Relaxed surfaces of HgSi2ZnP4 (I-4)

Miller indices refer to the conventional cell with roughly a = 5.5 Å, c = 10.5 Å. A slab's termination, or an adsorbate's site, needn't be the most stable one. Unless it was free, the lattice is the bulk crystal's, which may come from another functional.

A (110) slab (3 Hg, 12 P, 6 Si and 3 Zn atoms), relaxed in r2SCAN with the first 8 atoms held:
24
Lattice="6.5552 0 0 -1.9254 6.2661 0 0 0 24.118" pbc="T T F"
Hg 0 0 11.039
P 0.15 2.517 10.965
Si 2.315 3.133 11.039
P 2.268 5.383 11.112
P 3.377 2.257 12.821
Si 3.278 0 12.987
Zn -0.963 3.133 12.987
P -0.776 5.508 13.153
P 2.346 5.752 6.799
P -0.206 2.276 7.161
Hg 2.047 3.403 7.465
Si 6.13 0.121 7.634
P -0.82 5.393 8.874
Zn 3.353 0.002 9.008
Si 5.583 3.13 9.083
P 3.47 2.362 9.27
P 2.472 5.628 14.83
Si 0.003 0.011 14.969
P 0.03 2.277 14.999
Hg 2.461 3.09 15.103
Si 5.154 3.238 16.422
Zn 3.026 0.262 16.506
P -1.052 5.433 16.858
P 3.441 2.384 17.422

A (100) slab (4 Hg, 16 P, 8 Si and 4 Zn atoms), relaxed in r2SCAN with the first 12 atoms held:
32
Lattice="5.509 0 0 0 10.5444 0 0 0 25.0272" pbc="T T F"
Hg 0 0 11.136
Zn 2.755 2.636 11.136
Si 0 5.272 11.136
Si 2.755 7.908 11.136
P 1.312 6.647 12.344
P 4.301 3.897 12.448
P 3.963 9.17 12.579
P 1.443 1.375 12.683
Si 2.755 0 13.891
Si 0 2.636 13.891
Hg 2.755 5.272 13.891
Zn 0 7.908 13.891
P 4.722 9.768 7.095
P 0.87 0.814 7.253
Hg 1.379 6.306 7.259
Si 2.875 10.445 8.304
Zn 5.307 8.096 8.684
Si 0.241 2.144 8.958
P 3.842 1.395 9.631
P 1.279 3.945 9.711
P 1.647 9.138 9.68
P 4.048 6.518 9.875
P 4.216 1.246 15.152
P 1.108 3.865 15.348
P 1.476 9.217 15.316
P 4.422 6.667 15.396
Si 2.514 7.416 16.069
Zn 2.957 2.824 16.343
Si 5.389 5.173 16.723
Hg 1.375 1.034 17.769
P 1.885 6.086 17.775
P 3.542 4.496 17.932

A (102) slab (6 Hg, 24 P, 12 Si and 6 Zn atoms), relaxed in r2SCAN with the first 16 atoms held:
48
Lattice="5.509 0 0 0 15.2507 0 0 0 23.9068" pbc="T T F"
P 1.546 3.402 10.879
P 1.312 14.994 10.889
Si 2.755 1.488 10.965
Si 2.755 5.3 10.965
Zn 2.755 9.113 10.965
P 1.208 10.933 10.969
Hg 2.755 12.926 10.965
P 1.443 7.124 11.123
P 4.066 5.378 12.794
P 4.301 9.037 12.783
P 3.963 1.317 12.874
Hg 0 3.31 12.87
Si 0 7.123 12.87
Si 0 10.936 12.87
Zn 0 14.748 12.87
P 4.197 12.759 13.028
P 1.103 3.861 6.846
P 1.573 7.397 6.818
P 1.037 14.843 6.992
P 1.242 11.015 7.198
Hg 2.285 1.712 7.436
Si 2.3 5.452 7.615
Zn 2.383 13.075 7.638
Si 2.416 9.234 7.687
Zn 0.031 3.414 8.981
Hg 0.046 7.271 8.984
P 4.123 9.324 9.035
P 4.301 13.025 8.961
Si 0.061 14.917 8.966
P 3.982 5.292 9.075
Si 5.498 11.142 9.063
P 4.18 1.475 9.166
P 1.226 7.001 14.743
P 1.321 10.996 14.725
P 1.55 14.664 14.709
Si 2.775 1.284 14.802
Zn 2.747 5.194 14.79
P 1.533 3.184 14.915
Hg 2.875 8.99 14.936
Si 2.797 12.746 14.861
Si 5.159 3.264 16.001
Si 5.099 7.037 16.235
Zn 5.057 10.753 16.313
Hg 5.192 14.418 16.339
P 4.029 1.501 16.641
P 4.169 5.097 16.762
P 3.675 12.552 16.884
P 4.207 8.73 17.178

A (101) slab (3 Hg, 12 P, 6 Si and 3 Zn atoms), relaxed in r2SCAN with the first 8 atoms held:
24
Lattice="5.509 0 0 -2.7545 5.9484 0 0 0 28.0544" pbc="T T F"
Hg 2.755 3.397 11.953
P 1.208 1.511 12.595
Zn 0 5.734 13.173
P -1.312 3.9 13.96
Si 0 2.122 14.394
P 4.301 0.296 14.92
Si 2.755 4.458 15.615
P 1.312 2.781 16.102
P 0.905 3.934 7.454
Hg 2.602 5.594 7.63
Zn 2.464 2.616 8.649
P 1.512 0.54 9.107
Si 0.089 4.651 9.437
P -1.167 2.856 9.982
Si -0.008 1.054 10.767
P 1.302 5.33 11.194
Hg 2.753 0.822 16.888
P -1.566 4.882 17.454
Zn 0.021 3.245 18.148
P 4.317 1.337 18.829
Si 2.786 5.418 19.342
Si 2.395 1.708 19.843
P 1.45 3.705 19.985
P 1.501 0.027 20.862

A (103) slab (8 Hg, 32 P, 16 Si and 8 Zn atoms), relaxed in r2SCAN with the first 22 atoms held:
64
Lattice="10.1818 0 0 2.9807 10.6072 0 0 0 25.9924" pbc="T T F"
P 3.996 0.484 11.132
P 5.486 5.787 11.132
Hg 6.95 3.769 11.515
Hg 8.441 9.073 11.515
P 9.308 4.605 11.842
P 10.798 9.909 11.842
Si 10.551 2.758 12.255
Si 12.041 8.061 12.255
P 2.52 3.408 12.543
P 4.01 8.712 12.543
Si 3.97 1.746 12.996
Si 5.46 7.049 12.996
P 6.017 2.533 13.505
P 7.507 7.837 13.505
Zn 7.57 0.734 13.737
Zn 9.061 6.038 13.737
P 9.706 1.74 14.095
P 11.197 7.044 14.095
Hg 2.479 5.026 14.478
Hg 3.97 10.329 14.478
P 3.346 0.558 14.805
P 4.837 5.862 14.805
P 4.734 0.268 7.59
P 5.731 4.976 7.804
Si 2.614 0.038 8.01
P 10.035 4.492 7.99
P 11.362 10.075 7.985
Hg 1.201 2.338 8.274
Zn 7.79 3.901 8.276
Zn 9.21 9.228 8.345
P 4.041 3.738 8.705
Hg 2.499 8.202 8.821
P 5.008 8.638 8.776
Si 6.267 6.694 9.235
Si 4.895 1.705 9.312
P 8.443 7.339 9.504
P 7.057 2.136 9.642
Si 9.938 5.636 9.91
Si 8.447 0.429 9.979
P 11.962 6.529 10.531
P 10.47 1.268 10.578
Zn 3.374 4.763 10.714
Zn 4.821 10.099 10.768
Si 7.625 9.319 15.165
Si 5.98 4.005 15.253
P 8.158 4.651 15.549
P 9.769 9.989 15.554
Si 9.507 2.912 16.001
Si 11.216 8.291 15.973
P 1.452 3.563 16.392
P 3.152 8.935 16.513
Zn 3.228 2.024 16.678
Zn 4.778 7.171 16.779
P 6.84 8.379 17.086
P 5.037 3.427 17.245
Hg 8.593 6.487 17.171
Si 2.074 5.365 17.419
Si 0.387 0.208 17.594
Hg 6.465 0.808 17.75
P 8.966 1.728 17.873
P 10.903 7.089 17.888
P 4.156 5.286 18.168
Si 7.094 10.3 18.235
P 2.269 0.828 18.643

A (121) slab (5 Hg, 20 P, 10 Si and 5 Zn atoms), relaxed in r2SCAN with the first 14 atoms held:
40
Lattice="6.5552 0 0 0.3895 10.1744 0 0 0 25.7038" pbc="T T F"
Hg 2.315 4.386 10.837
P 3.48 8.663 10.993
Si 1.352 8.026 11.437
P 2.165 2.089 11.868
Si 6.555 1.491 12.036
P 1.253 6.004 12.454
Zn 5.593 5.132 12.636
P 0.436 9.559 12.83
Hg 4.63 8.772 13.236
P 5.406 2.874 13.392
Si 3.278 2.237 13.836
P 4.48 6.474 14.267
Si 2.315 5.877 14.435
P 3.178 0.216 14.853
P 4.236 4.287 7.295
P 3.799 6.516 7.525
P 2.677 0.86 7.768
Si 2.507 2.993 7.93
Zn 1.65 6.527 8.373
P 0.948 4.346 8.565
Hg 0.471 0.247 8.666
Si 5.449 3.73 9.167
P 6.777 7.999 9.431
Si 4.597 7.174 9.588
P 5.435 1.629 10.026
Zn 3.228 0.736 10.189
P 4.665 5.21 10.605
Zn 1.355 9.562 15.005
P 2.306 3.763 15.202
P 1.047 7.26 15.699
Hg 6.412 3.153 15.825
Si 5.497 6.589 16.319
P 6.483 0.662 16.629
Si 4.279 0.198 16.864
Zn 3.684 3.559 17.151
Hg 2.679 7.594 17.433
P 5.572 4.793 17.592
P 4.94 8.285 17.805
P 3.193 1.542 18.298
Si 0.926 1.664 18.403

A (211) slab (5 Hg, 20 P, 10 Si and 5 Zn atoms), relaxed in r2SCAN with the first 16 atoms held:
40
Lattice="6.5552 0 0 -0.3895 10.1744 0 0 0 25.8394" pbc="T T F"
Si 0.963 2.149 10.669
P 5.39 2.912 10.806
Si 6.166 8.683 11.268
P 4.001 9.224 11.572
Zn 5.203 5.043 11.868
P 2.988 5.789 12.357
Hg 4.24 1.403 12.468
P 1.878 2.247 12.738
Si 2.888 7.937 13.068
P 0.76 8.701 13.205
Si 1.925 4.297 13.668
P 6.316 4.838 13.971
Zn 0.963 0.657 14.267
P 5.302 1.403 14.756
Hg 6.166 7.191 14.867
P 3.804 8.035 15.137
P 4.916 4.528 7.389
P 3.921 0.96 7.609
Zn 0.468 4.032 7.953
P 2.936 7.487 8.045
Hg 6.121 0.302 8.201
Si 4.634 6.36 8.671
Si 4.248 2.819 8.791
P 2.141 3.467 9.305
Zn 3.028 9.47 9.36
Hg 2.08 6.038 10.013
P 0.786 10.144 9.961
P 6.151 6.638 10.302
Si 5.169 3.565 15.502
P 3.037 4.314 15.649
Si 3.899 10.017 16.107
P 2.097 0.34 16.381
Zn 2.974 6.505 16.711
Hg 1.446 2.677 17.037
Si 0.516 8.616 16.954
Si 6.159 6.186 17.511
P 5.909 3.922 17.592
P 5.156 9.344 17.958
P 1.425 7.12 18.332
P 4.5 7.282 18.452
